Relaxed structures: P63/mmc NbSe2(0001) on P6322 CaTa4O11(11-20)

12 cells of NbSe2(0001) on 1 of CaTa4O11(11-20), with [1-210] along [1-100]; the film is strained by +3.3% and +2.2% in the plane and −1.7% along its normal. The learned potential PET-MAD placed the film on the substrate, for up to three pairs of terminations. DFT then relaxed up to 6 Å on each side of the interface, with the rest of the substrate held and the rest of the film rigid, and the same atoms of each slab alone.

The interface (12 Ca, 24 Nb, 132 O, 48 Se and 48 Ta atoms), relaxed in r2SCAN+rVV10:
264
Lattice="10.7429 0 0 0 12.2757 0 0 0 44.8" pbc="T T F"
O 1.983 4.769 7.167
O 8.697 7.563 7.229
O 2.785 1.218 7.809
O 7.842 10.995 7.869
O 8.667 4.186 8.142
O 1.931 8.107 8.16
O 5.326 0.01 8.336
Ta 8.698 6.116 8.294
Ta 1.929 6.174 8.288
Ca 1.54 2.941 8.486
O 10.681 6.133 8.596
Ca 9.132 9.335 8.614
O 7.667 1.763 8.754
O 2.982 10.507 8.778
Ta 7.121 0.006 8.929
O 10.337 1.727 8.877
O 0.325 10.58 8.913
Ta 3.526 12.258 8.924
O 6.87 6.218 9.029
O 3.664 6.14 9.154
Ta 10.719 0.029 9.59
Ta 8.74 3.124 9.787
Ta 1.848 9.158 9.805
O 1.789 0.527 10.008
O 1.652 5.329 10.048
O 8.907 11.811 10.009
O 8.924 6.783 10.113
O 10.189 4.198 10.435
O 0.397 8.047 10.416
O 4.022 0.112 10.831
O 7.52 4.226 10.779
O 3.058 8.116 10.844
O 6.646 12.14 10.816
Ta 10.678 6.1 10.853
Ta 7.062 6.22 10.926
Ta 3.285 6.057 11.057
O 5.243 6.164 11.312
O 8.643 1.877 11.373
O 1.964 10.438 11.378
O 3.452 4.225 11.526
O 7.225 8.051 11.487
O 10.72 0.056 11.576
Ta 2.003 0.028 11.998
Ta 8.716 12.262 12.003
O 8.379 10.402 12.133
O 2.342 1.89 12.155
O 1.395 6.212 12.243
Ta 5.355 12.267 12.297
O 9.559 6.038 12.396
O 5.101 1.914 12.544
O 5.634 10.356 12.559
Ca 7.159 3.143 13.041
O 7.147 5.731 13.004
Ca 3.574 9.15 13.046
O 7.152 0.492 13.097
Ta 3.578 3.072 13.067
O 3.589 6.582 13.062
Ta 7.166 9.179 13.053
O 3.57 11.773 13.099
O 5.079 4.222 13.678
O 5.664 8.054 13.678
O 1.33 0 13.853
O 9.413 0 13.853
Ta 5.371 6.138 13.955
O 2.318 4.222 14.085
O 8.425 8.054 14.085
Ta 1.932 6.138 14.2
Ta 8.811 6.138 14.2
O 8.717 4.222 14.592
O 0 6.138 14.621
O 2.026 8.054 14.592
O 5.371 0 14.65
O 3.346 1.916 14.678
O 7.397 10.359 14.678
Ta 3.439 0 15.07
Ta 7.303 0 15.07
O 7.69 1.916 15.186
O 3.053 10.359 15.186
Ta 0 0 15.316
O 4.041 6.138 15.418
O 6.702 6.138 15.418
O 10.45 1.916 15.593
O 0.293 10.359 15.593
O 1.79 0.428 16.186
Ca 1.79 3.069 16.186
Ta 8.952 3.069 16.186
O 1.79 5.71 16.186
O 8.952 6.566 16.186
Ta 1.79 9.207 16.186
Ca 8.952 9.207 16.186
O 8.952 11.848 16.186
O 10.45 4.222 16.779
O 0.293 8.054 16.779
O 4.041 0 16.954
O 6.702 0 16.954
Ta 0 6.138 17.056
O 7.69 4.222 17.186
O 3.053 8.054 17.186
Ta 3.439 6.138 17.302
Ta 7.303 6.138 17.302
O 3.346 4.222 17.694
O 5.371 6.138 17.722
O 7.397 8.054 17.694
O 0 0 17.751
O 8.717 1.916 17.78
O 2.026 10.359 17.78
Ta 1.932 0 18.172
Ta 8.811 0 18.172
O 2.318 1.916 18.287
O 8.425 10.359 18.287
Ta 5.371 0 18.417
O 1.33 6.138 18.519
O 9.413 6.138 18.519
O 5.079 1.916 18.694
O 5.664 10.359 18.694
O 7.162 0.428 19.287
Ta 3.581 3.069 19.287
Ca 7.162 3.069 19.287
O 7.162 5.71 19.287
O 3.581 6.566 19.287
Ca 3.581 9.207 19.287
Ta 7.162 9.207 19.287
O 3.581 11.848 19.287
O 5.079 4.222 19.88
O 5.664 8.054 19.88
O 1.33 0 20.055
O 9.413 0 20.055
Ta 5.371 6.138 20.157
O 2.318 4.222 20.288
O 8.425 8.054 20.288
Ta 1.932 6.138 20.403
Ta 8.811 6.138 20.403
O 8.769 4.185 20.702
O 0.014 6.153 20.688
O 5.36 0.027 20.832
O 2.013 8.099 20.779
O 3.279 1.92 20.881
O 7.472 10.352 20.872
Ta 3.445 0.029 21.303
O 7.709 1.901 21.338
Ta 7.378 12.254 21.285
O 3.073 10.397 21.432
Ta 10.741 12.255 21.509
O 6.796 6.133 21.633
O 4.066 6.151 21.628
O 10.547 1.931 21.667
O 0.303 10.326 21.783
Ta 9.061 3.043 22.245
Ca 1.744 3.125 22.249
O 1.802 5.729 22.343
Ca 9.07 9.125 22.257
O 9.032 6.572 22.367
Ta 1.783 9.196 22.352
O 1.733 0.37 22.539
O 9.048 11.885 22.508
O 10.482 4.215 22.987
O 6.553 12.043 22.994
O 0.379 8.03 23.109
O 3.977 0.208 23.226
O 3.189 8.1 23.242
O 7.734 4.158 23.272
Ta 7.499 6.001 23.529
Ta 3.347 6.231 23.516
O 3.525 4.087 23.573
Ta 0.051 6.097 23.562
O 8.783 1.865 23.773
O 5.44 6.177 23.882
O 7.638 8.165 23.966
O 2.168 10.325 24.019
O 0.226 12.194 24.478
Ta 5.543 0.01 24.551
O 1.576 5.95 24.645
Ta 2.189 12.168 24.572
O 5.347 2.078 24.746
O 9.298 6.073 24.672
Ta 9.13 0.284 24.857
O 2.364 1.907 24.93
O 5.879 10.273 24.862
Ta 3.826 3.07 25.07
Ca 3.789 9.224 25.25
O 8.657 10.537 25.261
Ca 7.638 2.981 25.376
O 3.716 6.913 25.411
Ta 7.311 9.245 25.418
O 7.121 0.441 25.474
O 7.038 5.319 25.467
O 3.935 11.765 25.557
Ta 5.397 6.159 25.913
O 9.409 1.438 26.173
O 4.386 4.478 26.171
O 6.039 7.943 26.195
O 1.61 11.872 26.568
Se 0.3 8.828 28.242
Se 3.883 2.671 28.281
Se 7.477 2.741 28.335
Se 0.334 2.765 28.259
Se 2.119 5.778 28.272
Se 9.305 5.796 28.318
Se 3.944 8.856 28.297
Se 7.606 8.937 28.318
Se 2.02 11.912 28.294
Se 5.774 11.922 28.268
Se 9.246 11.89 28.345
Se 5.725 5.793 28.514
Nb 4.067 0.68 29.877
Nb 0.189 0.776 29.888
Nb 9.302 3.732 29.946
Nb 2.105 3.766 29.94
Nb 0.404 6.814 29.942
Nb 2.075 9.697 29.875
Nb 5.708 9.923 29.941
Nb 7.489 0.684 29.968
Nb 5.696 3.623 30.006
Nb 3.789 6.817 29.99
Nb 7.601 6.853 30.001
Nb 9.361 9.899 30.005
Se 2.12 11.916 31.264
Se 3.94 8.885 31.548
Se 0.345 2.738 31.576
Se 3.864 2.68 31.558
Se 7.517 2.746 31.593
Se 2.108 5.765 31.621
Se 5.704 5.787 31.555
Se 9.332 5.784 31.578
Se 0.365 8.848 31.601
Se 7.51 8.895 31.559
Se 5.723 11.93 31.587
Se 9.283 11.95 31.6
Se 2.143 1.701 34.576
Se 5.724 1.701 34.576
Se 9.305 1.701 34.576
Se 0.352 4.77 34.576
Se 3.933 4.77 34.576
Se 7.514 4.77 34.576
Se 2.143 7.839 34.576
Se 5.724 7.839 34.576
Se 9.305 7.839 34.576
Se 0.352 10.908 34.576
Se 3.933 10.908 34.576
Se 7.514 10.908 34.576
Nb 0.353 0.684 36.184
Nb 3.934 0.684 36.184
Nb 7.515 0.684 36.184
Nb 2.144 3.753 36.184
Nb 5.725 3.753 36.184
Nb 9.306 3.753 36.184
Nb 0.353 6.822 36.184
Nb 3.934 6.822 36.184
Nb 7.515 6.822 36.184
Nb 2.144 9.891 36.184
Nb 5.725 9.891 36.184
Nb 9.306 9.891 36.184
Se 2.141 1.701 37.816
Se 5.722 1.701 37.816
Se 9.303 1.701 37.816
Se 0.351 4.77 37.816
Se 3.932 4.77 37.816
Se 7.513 4.77 37.816
Se 2.141 7.839 37.816
Se 5.722 7.839 37.816
Se 9.303 7.839 37.816
Se 0.351 10.908 37.816
Se 3.932 10.908 37.816
Se 7.513 10.908 37.816

The strained slab of P63/mmc NbSe2(0001) alone (24 Nb and 48 Se atoms), relaxed in r2SCAN+rVV10:
72
Lattice="10.7429 0 0 0 12.2757 0 0 0 22.4" pbc="T T F"
Se 0.056 3.053 6.435
Se 3.637 3.053 6.435
Se 7.218 3.053 6.435
Se 1.846 6.122 6.435
Se 5.427 6.122 6.435
Se 9.008 6.122 6.435
Se 0.056 9.191 6.435
Se 3.637 9.191 6.435
Se 7.218 9.191 6.435
Se 1.846 12.259 6.435
Se 5.427 12.259 6.435
Se 9.008 12.259 6.435
Nb 0.055 1.006 8.078
Nb 3.636 1.006 8.078
Nb 7.217 1.006 8.078
Nb 1.846 4.075 8.078
Nb 5.427 4.075 8.078
Nb 9.008 4.075 8.078
Nb 0.055 7.144 8.078
Nb 3.636 7.144 8.078
Nb 7.217 7.144 8.078
Nb 1.846 10.213 8.078
Nb 5.427 10.213 8.078
Nb 9.008 10.213 8.078
Se 0.056 3.053 9.7
Se 3.636 3.053 9.7
Se 7.218 3.053 9.7
Se 1.846 6.122 9.7
Se 5.427 6.122 9.7
Se 9.008 6.122 9.7
Se 0.056 9.191 9.7
Se 3.636 9.191 9.7
Se 7.218 9.191 9.7
Se 1.846 12.26 9.7
Se 5.427 12.26 9.7
Se 9.008 12.26 9.7
Se 1.855 2.03 12.651
Se 5.436 2.03 12.651
Se 9.017 2.03 12.651
Se 0.065 5.099 12.651
Se 3.645 5.099 12.651
Se 7.226 5.099 12.651
Se 1.855 8.168 12.651
Se 5.436 8.168 12.651
Se 9.017 8.168 12.651
Se 0.065 11.237 12.651
Se 3.645 11.237 12.651
Se 7.226 11.237 12.651
Nb 0.066 1.013 14.259
Nb 3.647 1.013 14.259
Nb 7.227 1.013 14.259
Nb 1.856 4.082 14.259
Nb 5.437 4.082 14.259
Nb 9.018 4.082 14.259
Nb 0.066 7.151 14.259
Nb 3.647 7.151 14.259
Nb 7.227 7.151 14.259
Nb 1.856 10.22 14.259
Nb 5.437 10.22 14.259
Nb 9.018 10.22 14.259
Se 1.853 2.03 15.892
Se 5.434 2.03 15.892
Se 9.015 2.03 15.892
Se 0.063 5.099 15.892
Se 3.644 5.099 15.892
Se 7.225 5.099 15.892
Se 1.853 8.168 15.892
Se 5.434 8.168 15.892
Se 9.015 8.168 15.892
Se 0.063 11.237 15.892
Se 3.644 11.237 15.892
Se 7.225 11.237 15.892

The interface (12 Ca, 24 Nb, 132 O, 48 Se and 48 Ta atoms), relaxed in r2SCAN+rVV10:
264
Lattice="10.7429 0 0 0 12.2757 0 0 0 43.2" pbc="T T F"
O 4.411 1.654 6.606
O 6.337 10.621 6.61
O 9.409 5.312 6.728
O 1.32 6.941 6.722
Ta 5.375 -0.001 7.158
O 6.992 0.91 7.527
O 3.749 11.377 7.538
O 6.97 5.642 7.742
Ta 3.685 3.005 7.829
Ca 7.361 3.242 7.771
O 3.769 6.638 7.751
O 8.464 8.045 7.843
Ca 3.389 9.039 7.782
Ta 7.066 9.264 7.828
O 2.285 4.222 7.853
O 5.163 4.028 8.137
O 5.585 8.247 8.143
Ta 1.804 6.277 8.248
Ta 8.939 5.995 8.251
O 9.233 0.004 8.453
O 1.512 12.274 8.455
Ta 5.373 6.138 8.701
O 0.001 6.135 9.042
O 8.783 4.226 9.149
O 1.95 8.054 9.141
O 5.378 12.271 9.098
O 3.383 1.999 9.315
O 7.375 10.27 9.31
Ta 7.479 0.179 9.549
Ta 3.265 12.1 9.549
Ta -0.001 -0.001 9.625
O 7.626 2.018 9.765
O 3.116 10.26 9.768
O 10.436 1.911 10.075
O 4.226 5.542 10.085
O 6.528 6.726 10.083
O 0.307 10.365 10.073
O 1.796 5.721 10.616
O 8.953 6.561 10.619
O 1.792 0.446 10.715
O 8.951 11.832 10.714
Ta 9.021 3.133 10.764
Ta 1.722 9.14 10.762
Ca 1.727 3.035 10.86
Ca 9.018 9.238 10.865
O 6.713 0.038 11.407
O 10.499 4.184 11.4
O 0.245 8.094 11.403
O 4.034 12.24 11.407
Ta 0.004 6.138 11.481
O 7.66 4.26 11.645
O 3.085 8.014 11.639
Ta 3.416 6.071 11.792
Ta 7.337 6.202 11.793
O 3.262 4.186 12.242
O 5.371 6.138 12.225
O 7.478 8.091 12.241
O 0 0 12.255
O 8.717 1.916 12.283
O 2.026 10.359 12.283
Ta 1.932 0 12.675
Ta 8.811 0 12.675
O 2.318 1.916 12.79
O 8.425 10.359 12.79
Ta 5.371 0 12.92
O 1.33 6.138 13.023
O 9.413 6.138 13.023
O 5.079 1.916 13.197
O 5.664 10.359 13.197
O 7.162 0.428 13.79
Ta 3.581 3.069 13.79
Ca 7.162 3.069 13.79
O 7.162 5.71 13.79
O 3.581 6.566 13.79
Ca 3.581 9.207 13.79
Ta 7.162 9.207 13.79
O 3.581 11.848 13.79
O 5.079 4.222 14.384
O 5.664 8.054 14.384
O 1.33 0 14.558
O 9.413 0 14.558
Ta 5.371 6.138 14.661
O 2.318 4.222 14.791
O 8.425 8.054 14.791
Ta 1.932 6.138 14.906
Ta 8.811 6.138 14.906
O 8.717 4.222 15.298
O 0 6.138 15.326
O 2.026 8.054 15.298
O 5.371 0 15.356
O 3.346 1.916 15.384
O 7.397 10.359 15.384
Ta 3.439 0 15.776
Ta 7.303 0 15.776
O 7.69 1.916 15.891
O 3.053 10.359 15.891
Ta 0 0 16.021
O 4.041 6.138 16.124
O 6.702 6.138 16.124
O 10.45 1.916 16.298
O 0.293 10.359 16.298
O 1.79 0.428 16.892
Ca 1.79 3.069 16.892
Ta 8.952 3.069 16.892
O 1.79 5.71 16.892
O 8.952 6.566 16.892
Ta 1.79 9.207 16.892
Ca 8.952 9.207 16.892
O 8.952 11.848 16.892
O 10.45 4.222 17.485
O 0.293 8.054 17.485
O 4.041 0 17.66
O 6.702 0 17.66
Ta 0 6.138 17.762
O 7.69 4.222 17.892
O 3.053 8.054 17.892
Ta 3.439 6.138 18.007
Ta 7.303 6.138 18.007
O 3.346 4.222 18.399
O 5.371 6.138 18.427
O 7.397 8.054 18.399
O 0 0 18.457
O 8.717 1.916 18.485
O 2.026 10.359 18.485
Ta 1.932 0 18.877
Ta 8.811 0 18.877
O 2.318 1.916 18.992
O 8.425 10.359 18.992
Ta 5.371 0 19.123
O 1.33 6.138 19.225
O 9.413 6.138 19.225
O 5.079 1.916 19.4
O 5.664 10.359 19.4
Ca 7.172 2.986 20.041
Ta 3.579 3.06 20.016
O 7.133 5.679 19.964
O 3.58 6.623 19.972
Ta 7.175 9.23 20.024
Ca 3.572 9.271 20.043
O 3.605 11.844 20.027
O 7.126 0.38 20.07
O 5.647 8.058 20.547
O 9.562 0.079 20.64
O 5.075 4.228 20.564
Ta 5.362 6.151 20.781
O 1.422 12.232 20.827
O 2.322 4.252 21.006
O 8.384 8.027 21.018
Ta 8.723 6.076 21.063
Ta 1.992 6.179 21.071
O 8.646 4.222 21.538
O 10.723 6.109 21.531
O 3.365 1.943 21.585
O 1.99 8.046 21.586
O 7.269 10.36 21.615
O 5.223 0.014 21.841
Ta 3.284 0.013 22.05
Ta 10.686 0.059 22.206
O 7.532 1.902 22.223
O 3.037 10.338 22.242
Ta 7.069 12.259 22.167
O 4.019 6.112 22.263
O 6.645 6.183 22.274
O 10.331 2.006 22.434
O 0.325 10.342 22.542
O 8.915 11.774 22.9
O 1.753 5.753 23.044
O 8.924 6.472 23.035
O 1.677 0.748 23.053
Ca 1.756 3.163 23.156
Ca 8.917 9.124 23.227
Ta 8.837 3.005 23.257
Ta 1.764 9.21 23.26
Ta 10.705 6.102 23.539
O 10.43 4.251 23.907
O 0.232 7.971 23.899
O 3.617 0.056 24.021
Ta 3.553 6.065 24.144
O 6.884 12.096 24.071
O 7.82 4.364 24.245
Ta 7.132 6.155 24.157
O 2.829 7.851 24.268
O 10.697 0.066 24.398
O 3.042 4.394 24.624
O 8.721 1.816 24.675
O 5.339 6.141 24.698
O 7.696 7.761 24.73
O 1.885 10.414 24.782
Ta 8.684 12.058 24.843
Ta 1.909 0.034 24.897
O 8.987 10.322 25.137
O 1.902 1.841 25.721
Se 5.617 2.685 27.115
Se 9.122 2.712 27.242
Se 0.187 5.767 27.203
Se 7.354 5.761 27.219
Se 5.542 8.821 27.248
Se 3.724 11.831 27.248
Se 3.725 5.812 27.255
Se 1.959 8.772 27.266
Se 9.189 8.766 27.346
Se 0.22 11.797 27.344
Se 7.391 11.889 27.294
Se 1.969 2.474 27.438
Nb 5.548 0.731 28.843
Nb 3.971 3.71 28.8
Nb 9.154 0.722 28.92
Nb 0.021 3.738 28.864
Nb 7.341 3.665 28.856
Nb 9.098 6.732 28.914
Nb 1.965 6.803 28.92
Nb 5.601 6.765 28.872
Nb 7.36 9.745 28.899
Nb 3.688 9.768 28.917
Nb 2.005 0.41 29.024
Nb 0.263 9.741 28.991
Se 2.003 2.708 30.28
Se 7.335 11.875 30.444
Se 5.586 2.684 30.513
Se 0.18 5.733 30.501
Se 3.782 5.72 30.464
Se 7.327 5.734 30.506
Se 5.546 8.791 30.513
Se 3.879 11.852 30.535
Se 9.101 2.707 30.562
Se 2.006 8.765 30.63
Se 9.132 8.78 30.573
Se 0.118 11.861 30.576
Se 0.195 1.638 33.535
Se 3.776 1.638 33.535
Se 7.357 1.638 33.535
Se 1.986 4.707 33.535
Se 5.566 4.707 33.535
Se 9.148 4.707 33.535
Se 0.195 7.776 33.535
Se 3.776 7.776 33.535
Se 7.357 7.776 33.535
Se 1.986 10.845 33.535
Se 5.566 10.845 33.535
Se 9.148 10.845 33.535
Nb 1.986 0.621 35.143
Nb 5.567 0.621 35.143
Nb 9.148 0.621 35.143
Nb 0.196 3.689 35.143
Nb 3.777 3.689 35.143
Nb 7.358 3.689 35.143
Nb 1.986 6.758 35.143
Nb 5.567 6.758 35.143
Nb 9.148 6.758 35.143
Nb 0.196 9.827 35.143
Nb 3.777 9.827 35.143
Nb 7.358 9.827 35.143
Se 0.193 1.638 36.776
Se 3.774 1.638 36.776
Se 7.355 1.638 36.776
Se 1.984 4.707 36.776
Se 5.565 4.707 36.776
Se 9.146 4.707 36.776
Se 0.193 7.776 36.776
Se 3.774 7.776 36.776
Se 7.355 7.776 36.776
Se 1.984 10.844 36.776
Se 5.565 10.844 36.776
Se 9.146 10.844 36.776

The interface (12 Ca, 24 Nb, 132 O, 48 Se and 48 Ta atoms), relaxed in r2SCAN+rVV10:
264
Lattice="10.7429 0 0 0 12.2757 0 0 0 43.2" pbc="T T F"
O 5.37 0.006 6.544
O 3.036 1.627 6.636
O 7.697 10.645 6.641
O 7.832 1.821 7.107
O 2.901 10.46 7.098
Ta 3.602 0.031 7.242
Ta 7.137 12.245 7.243
O 10.485 1.807 7.364
O 0.252 10.463 7.363
O 4.649 6.042 7.734
O 6.097 6.24 7.735
Ta 10.742 12.272 7.872
Ca 1.851 3.229 8.102
Ca 8.885 9.044 8.104
O 1.816 5.648 8.167
O 8.926 6.63 8.166
O 1.81 0.277 8.316
Ta 8.912 2.917 8.322
Ta 1.831 9.356 8.319
O 8.928 11.999 8.32
O 10.365 4.225 8.475
O 0.378 8.052 8.477
O 7.659 4.176 8.946
O 3.086 8.096 8.939
O 4.067 0.08 9.084
Ta 0.002 6.137 9.054
O 6.657 12.199 9.077
Ta 3.465 6.107 9.273
Ta 7.286 6.167 9.273
O 3.392 4.188 9.74
O 7.35 8.088 9.741
O 8.831 1.957 9.887
O 1.916 10.316 9.885
O 0.001 12.274 9.856
O 5.372 6.136 10.03
Ta 2.008 0.11 10.32
O 2.268 1.956 10.308
O 8.469 10.322 10.311
Ta 8.736 12.165 10.324
O 9.465 6.08 10.539
O 1.272 6.192 10.543
Ta 5.371 0 10.606
O 5.07 1.913 10.781
O 5.671 10.361 10.782
O 7.167 0.5 11.34
O 7.213 5.664 11.288
O 3.528 6.615 11.285
O 3.574 11.776 11.342
Ta 3.614 3.138 11.376
Ca 7.158 3.138 11.448
Ca 3.582 9.139 11.449
Ta 7.125 9.136 11.376
O 5.093 4.186 12.018
O 5.646 8.091 12.02
O 1.324 0.019 12.09
O 9.418 12.26 12.092
Ta 5.371 6.138 12.206
O 2.318 4.222 12.337
O 8.425 8.054 12.337
Ta 1.932 6.138 12.452
Ta 8.811 6.138 12.452
O 8.717 4.222 12.844
O 2.026 8.054 12.844
O 5.371 0 12.902
O 3.346 1.916 12.93
O 0 6.138 12.872
O 7.397 10.359 12.93
Ta 3.439 0 13.322
Ta 7.303 0 13.322
O 7.69 1.916 13.437
O 3.053 10.359 13.437
Ta 0 0 13.567
O 4.041 6.138 13.669
O 6.702 6.138 13.669
O 10.45 1.916 13.844
O 0.293 10.359 13.844
O 1.79 0.428 14.437
Ca 1.79 3.069 14.437
Ta 8.952 3.069 14.437
O 1.79 5.71 14.437
O 8.952 6.566 14.437
Ta 1.79 9.207 14.437
Ca 8.952 9.207 14.437
O 8.952 11.848 14.437
O 10.45 4.222 15.031
O 0.293 8.054 15.031
O 4.041 0 15.205
O 6.702 0 15.205
Ta 0 6.138 15.307
O 7.69 4.222 15.438
O 3.053 8.054 15.438
Ta 3.439 6.138 15.553
Ta 7.303 6.138 15.553
O 3.346 4.222 15.945
O 7.397 8.054 15.945
O 0 0 16.003
O 8.717 1.916 16.031
O 5.371 6.138 15.973
O 2.026 10.359 16.031
Ta 1.932 0 16.423
Ta 8.811 0 16.423
O 2.318 1.916 16.538
O 8.425 10.359 16.538
Ta 5.371 0 16.668
O 1.33 6.138 16.771
O 9.413 6.138 16.771
O 5.079 1.916 16.945
O 5.664 10.359 16.945
O 7.162 0.428 17.538
Ta 3.581 3.069 17.538
Ca 7.162 3.069 17.538
O 7.162 5.71 17.538
O 3.581 6.566 17.538
Ca 3.581 9.207 17.538
Ta 7.162 9.207 17.538
O 3.581 11.848 17.538
O 5.079 4.222 18.132
O 5.664 8.054 18.132
O 1.33 0 18.306
O 9.413 0 18.306
Ta 5.371 6.138 18.409
O 2.318 4.222 18.539
O 8.425 8.054 18.539
Ta 1.932 6.138 18.654
Ta 8.811 6.138 18.654
O 8.717 4.222 19.046
O 2.026 8.054 19.046
O 5.371 0 19.104
O 3.346 1.916 19.132
O 0 6.138 19.074
O 7.397 10.359 19.132
Ta 3.439 0 19.524
Ta 7.303 0 19.524
O 7.657 1.95 19.592
O 3.086 10.327 19.592
Ta 10.74 -0.001 19.931
O 4.054 6.124 19.855
O 6.7 6.159 19.85
O 10.427 1.949 19.978
O 0.317 10.327 19.977
Ca 1.752 2.911 20.63
Ta 8.944 2.997 20.644
O 1.812 5.666 20.589
O 8.945 6.612 20.59
Ta 1.801 9.28 20.646
Ca 8.998 9.361 20.614
O 1.807 0.473 20.66
O 8.933 11.797 20.661
O 10.432 4.227 21.188
O 0.321 8.046 21.192
O 4.115 0.056 21.309
O 6.617 12.211 21.301
Ta 0.009 6.136 21.393
O 7.648 4.26 21.637
O 3.11 8.029 21.631
Ta 7.366 6.095 21.702
Ta 3.39 6.194 21.709
O 3.388 4.122 22.04
O 0 0.004 22.096
O 7.4 8.172 22.05
O 8.672 1.955 22.198
O 5.378 6.149 22.163
O 2.063 10.316 22.207
O 1.384 6.107 22.831
O 9.4 6.161 22.839
Ta 5.378 12.262 22.834
Ta 8.903 0.133 23.026
Ta 1.869 12.156 23.002
O 2.23 1.884 23.175
O 8.536 10.409 23.237
O 4.97 1.901 23.333
O 5.791 10.352 23.323
Ta 3.532 3.182 23.637
O 7.146 5.959 23.687
O 3.624 6.383 23.705
Ta 7.247 9.092 23.659
O 7.034 0.467 23.761
O 3.716 11.786 23.768
Ca 7.16 2.81 23.917
Ca 3.588 9.439 23.922
Ta 5.387 6.144 24.312
O 5.166 4.237 24.448
O 9.565 0.75 24.498
O 5.622 8.051 24.497
O 1.16 11.608 24.48
Ta 8.939 6.063 24.744
Ta 1.827 6.203 24.743
O 2.507 4.318 24.798
O 8.304 7.954 24.81
O 8.467 4.346 25.014
O 2.191 7.949 25.013
O 0.018 6.045 25.136
Se 5.423 6.115 27.209
Se 0.047 3.047 27.329
Se 3.64 2.979 27.329
Se 7.195 2.983 27.336
Se 0.051 9.182 27.299
Se 3.633 9.254 27.331
Se 7.218 9.268 27.337
Se 1.836 12.24 27.358
Se 5.421 12.232 27.407
Se 9.018 12.221 27.364
Se 1.879 6.084 27.47
Se 8.968 6.144 27.477
Nb 5.416 4.032 28.933
Nb 0.054 0.992 28.978
Nb 3.569 1.001 29.013
Nb 7.279 0.989 29.007
Nb 1.846 3.961 29.011
Nb 9.003 3.977 29.001
Nb 3.694 7.228 28.959
Nb 7.144 7.244 28.966
Nb 0.062 7.265 29.028
Nb 5.428 10.119 29.021
Nb 1.793 10.171 28.98
Nb 9.051 10.171 29
Se 5.421 6.096 30.517
Se 0.046 3.035 30.632
Se 3.676 3.039 30.62
Se 7.173 3.043 30.607
Se 1.876 6.102 30.555
Se 8.974 6.111 30.552
Se 3.603 9.197 30.627
Se 7.24 9.201 30.644
Se 1.822 12.227 30.628
Se 5.427 12.24 30.594
Se 9.029 12.234 30.635
Se 0.059 9.202 30.681
Se 1.84 2.019 33.629
Se 5.421 2.019 33.629
Se 9.002 2.019 33.629
Se 0.05 5.088 33.629
Se 3.63 5.088 33.629
Se 7.211 5.088 33.629
Se 1.84 8.157 33.629
Se 5.421 8.157 33.629
Se 9.002 8.157 33.629
Se 0.05 11.226 33.629
Se 3.63 11.226 33.629
Se 7.211 11.226 33.629
Nb 0.05 1.002 35.237
Nb 3.631 1.002 35.237
Nb 7.212 1.002 35.237
Nb 1.841 4.071 35.237
Nb 5.422 4.071 35.237
Nb 9.003 4.071 35.237
Nb 0.05 7.14 35.237
Nb 3.631 7.14 35.237
Nb 7.212 7.14 35.237
Nb 1.841 10.209 35.237
Nb 5.422 10.209 35.237
Nb 9.003 10.209 35.237
Se 1.838 2.019 36.87
Se 5.419 2.019 36.87
Se 9 2.019 36.87
Se 0.048 5.088 36.87
Se 3.629 5.088 36.87
Se 7.21 5.088 36.87
Se 1.838 8.157 36.87
Se 5.419 8.157 36.87
Se 9 8.157 36.87
Se 0.048 11.226 36.87
Se 3.629 11.226 36.87
Se 7.21 11.226 36.87
